Relaxed structures: Pmc21 AlGaN2(010) [wurtzite (10-10)] on P63mc GaN(10-10)

1 cell of AlGaN2(010) on 1 of GaN(10-10), with [100] along [1-210]; the film is strained by +1.9% and +1.3% in the plane and −0.8% along its normal. The learned potential PET-MAD placed the film on the substrate, for up to three pairs of terminations. DFT then relaxed up to 6 Å on each side of the interface, with the rest of the substrate held and the rest of the film rigid, and the same atoms of each slab alone.

The interface (8 Al, 22 Ga and 30 N atoms), relaxed in r2SCAN+rVV10:
60
Lattice="3.1824 0 0 0 5.1828 0 0 0 53.76" pbc="T T F"
N 0.001 3.224 7.453
Ga 3.181 5.015 7.717
N 1.591 0.658 8.332
Ga 1.593 2.605 8.258
N 1.592 3.223 10.178
Ga 1.59 5.163 10.232
N 3.181 0.646 11.096
Ga 0.001 2.606 11.086
Ga 0 0 12.935
N 0 3.23 12.935
N 1.591 0.639 13.853
Ga 1.591 2.591 13.853
Ga 1.591 0 15.691
N 1.591 3.23 15.691
N 0 0.639 16.609
Ga 0 2.591 16.609
Ga 0 0 18.447
N 0 3.23 18.447
N 1.591 0.639 19.365
Ga 1.591 2.591 19.365
Ga 1.592 0 21.196
N 1.592 3.232 21.199
N 0.001 0.643 22.109
Ga 0.001 2.593 22.112
Ga 0.001 0.005 23.94
N 0.001 3.236 23.947
N 1.592 0.645 24.852
Ga 1.593 2.6 24.863
Ga 1.593 0.02 26.688
N 1.593 3.226 26.714
N 0.001 0.707 27.594
Al 0.002 2.619 27.564
N 0.002 3.3 29.33
Al 0.002 0.031 29.356
N 1.593 0.636 30.208
Ga 1.593 2.619 30.241
Ga 1.593 0.027 32.058
N 1.594 3.224 32.096
Al 0.003 2.613 32.946
N 0.002 0.695 32.977
Al 0.002 0.022 34.743
N 0.003 3.287 34.71
N 1.593 0.634 35.592
Ga 1.594 2.619 35.63
Ga 1.593 0.027 37.451
N 1.594 3.224 37.489
Al 0.003 2.613 38.339
N 0.002 0.695 38.37
Al 0.002 0.022 40.136
N 0.003 3.287 40.103
N 1.593 0.634 40.985
Ga 1.594 2.619 41.023
Ga 1.592 0.046 42.853
N 1.592 3.234 42.882
Al 0.002 2.607 43.681
N 0.001 0.702 43.754
N 0 3.308 45.507
Al 0.002 0.044 45.595
Ga 1.591 2.446 46.122
N 1.593 0.641 46.315

The strained slab of Pmc21 AlGaN2(010) [wurtzite (10-10)] alone (8 Al, 8 Ga and 16 N atoms), relaxed in r2SCAN+rVV10:
32
Lattice="3.1824 0 0 0 5.1828 0 0 0 33.6" pbc="T T F"
N 1.595 3.258 7.027
Ga 1.594 5.061 7.208
Al 0.003 2.657 7.74
N 0.003 0.737 7.831
N 0.003 3.305 9.591
Al 0.003 0.027 9.652
N 1.595 0.65 10.46
Ga 1.595 2.643 10.485
Ga 1.595 0.036 12.318
N 1.595 3.233 12.356
N 0.003 0.704 13.237
Al 0.004 2.622 13.205
Al 0.003 0.032 15.002
N 0.004 3.296 14.97
N 1.594 0.643 15.852
Ga 1.595 2.629 15.889
Ga 1.595 0.036 17.711
N 1.595 3.233 17.749
N 0.003 0.704 18.63
Al 0.004 2.622 18.598
Al 0.003 0.032 20.395
N 0.004 3.296 20.363
N 1.594 0.643 21.245
Ga 1.595 2.629 21.282
Ga 1.594 0.055 23.113
N 1.594 3.243 23.142
Al 0.003 2.616 23.941
N 0.003 0.712 24.013
N 0.002 3.318 25.766
Al 0.004 0.053 25.855
Ga 1.593 2.455 26.381
N 1.595 0.65 26.574
